Relaxed structures: Si/Si0.6875Ge0.1875Sn0.125 on Si0.53125Ge0.46875(001)

Each layer is strained to the substrate's lattice, and an alloy is one quasirandom cell.

Bulk Si, strained in its (001) plane (Si), relaxed in r2SCAN+rVV10:
{"group": "I4_1/amd", "origin": 2, "cell": {"a": 3.913, "c": 5.354}, "sites": [["Si", "4a", 0, 0.25, 0.875]]}

Bulk Si0.6875Ge0.1875Sn0.125, strained in its (001) plane (6 Ge, 22 Si and 4 Sn atoms), relaxed in r2SCAN+rVV10:
32
Lattice="7.8263 0 0 0 7.8263 0 0 0 11.3153" pbc="T T T"
Si 4.042 3.907 0.625
Si 7.698 3.926 0.603
Si 3.939 0.002 0.748
Ge 7.804 7.8 0.72
Sn 1.926 3.921 2.063
Si 5.904 3.925 2.069
Si 1.961 7.801 2.116
Si 5.864 7.81 2.11
Si 5.994 1.952 3.377
Si 1.809 1.843 3.511
Si 5.868 5.87 3.455
Si 1.967 5.959 3.588
Sn 3.944 2.025 4.835
Si 3.96 5.817 4.836
Si 7.766 1.913 4.93
Ge 7.784 5.907 4.938
Si 7.731 3.885 6.246
Si 4.024 4.04 6.315
Si 7.764 0.023 6.394
Sn 3.952 7.724 6.48
Sn 1.951 3.93 7.748
Ge 5.892 3.935 7.794
Ge 1.816 7.819 7.887
Si 5.999 7.823 7.918
Si 5.886 1.942 9.217
Si 5.908 5.898 9.234
Ge 1.949 1.91 9.348
Ge 1.929 5.922 9.367
Si 3.981 1.921 10.643
Si 7.766 1.962 10.646
Si 3.98 5.904 10.644
Si 7.766 5.857 10.643

A superlattice of the two layers (8 Ge, 82 Si and 6 Sn atoms), relaxed in r2SCAN:
96
Lattice="7.8263 0 0 0 7.8263 0 0 0 33.0341" pbc="T T T"
Si 7.796 0.023 0.633
Si 0.003 3.894 0.59
Si 3.906 4.037 0.694
Si 3.938 7.714 0.735
Si 1.932 3.934 1.984
Si 5.89 3.934 1.977
Si 1.933 7.809 1.986
Si 5.891 7.808 2.033
Si 1.958 1.959 3.309
Si 5.866 1.969 3.322
Si 1.92 5.871 3.347
Si 5.902 5.859 3.361
Si 0.001 1.961 4.66
Si 3.91 1.961 4.662
Si 0.001 5.866 4.717
Si 3.909 5.865 4.658
Si 7.825 0.012 6.019
Si 0.001 3.901 6.025
Si 3.909 3.913 6.008
Si 3.912 7.825 6.002
Si 1.958 0.002 7.352
Si 5.866 0.002 7.353
Si 1.958 3.907 7.353
Si 5.866 3.908 7.354
Si 1.957 1.958 8.692
Si 5.867 1.955 8.697
Si 1.954 5.864 8.687
Si 5.87 5.868 8.692
Si 0.002 1.956 10.037
Si 3.908 1.956 10.026
Si 0.003 5.863 10.036
Si 3.909 5.863 10.026
Si 3.901 -0.001 11.354
Si 3.913 3.906 11.368
Si 7.825 3.909 11.389
Si 0.009 7.822 11.371
Si 1.969 3.905 12.72
Si 5.857 3.904 12.724
Si 1.966 7.824 12.724
Si 5.857 7.824 12.672
Si 5.86 1.919 14.04
Si 5.846 5.894 14.024
Si 1.967 1.954 14.075
Si 1.979 5.861 14.058
Si 7.81 5.868 15.32
Si 3.931 1.931 15.423
Si 7.811 1.941 15.377
Si 3.93 5.881 15.429
Si 7.712 3.934 16.62
Si 4.025 3.9 16.729
Ge 0.013 7.782 16.767
Si 3.905 7.824 16.821
Sn 1.903 3.922 18.143
Si 5.924 3.926 18.114
Si 5.872 7.802 18.138
Si 1.957 7.793 18.207
Si 6.008 1.945 19.416
Si 5.876 5.87 19.506
Si 1.799 1.842 19.587
Si 1.964 5.954 19.673
Sn 3.954 2.025 20.883
Si 3.969 5.817 20.9
Si 7.758 1.909 20.998
Ge 7.778 5.909 21.01
Si 7.726 3.884 22.312
Si 4.03 4.036 22.375
Si 7.76 0.024 22.464
Sn 3.956 7.731 22.545
Sn 1.953 3.93 23.809
Ge 5.893 3.935 23.861
Si 6.003 0 23.992
Ge 1.814 7.823 23.955
Si 5.891 1.947 25.288
Si 5.912 5.896 25.301
Ge 1.944 1.916 25.422
Ge 1.925 5.922 25.436
Si 3.986 1.923 26.704
Si 7.761 1.977 26.733
Si 3.985 5.91 26.703
Si 7.761 5.853 26.725
Si 4.048 3.913 27.987
Si 7.698 3.934 28.031
Si 3.95 0.007 28.123
Ge 7.791 7.804 28.109
Sn 1.965 3.931 29.453
Si 5.87 3.935 29.473
Si 1.969 7.808 29.467
Si 5.857 7.818 29.52
Si 5.968 1.97 30.792
Si 1.844 1.836 30.87
Si 5.838 5.872 30.873
Si 1.995 5.987 30.951
Sn 3.926 1.945 32.297
Si 7.801 1.938 32.264
Si 3.932 5.897 32.299
Ge 7.811 5.893 32.267
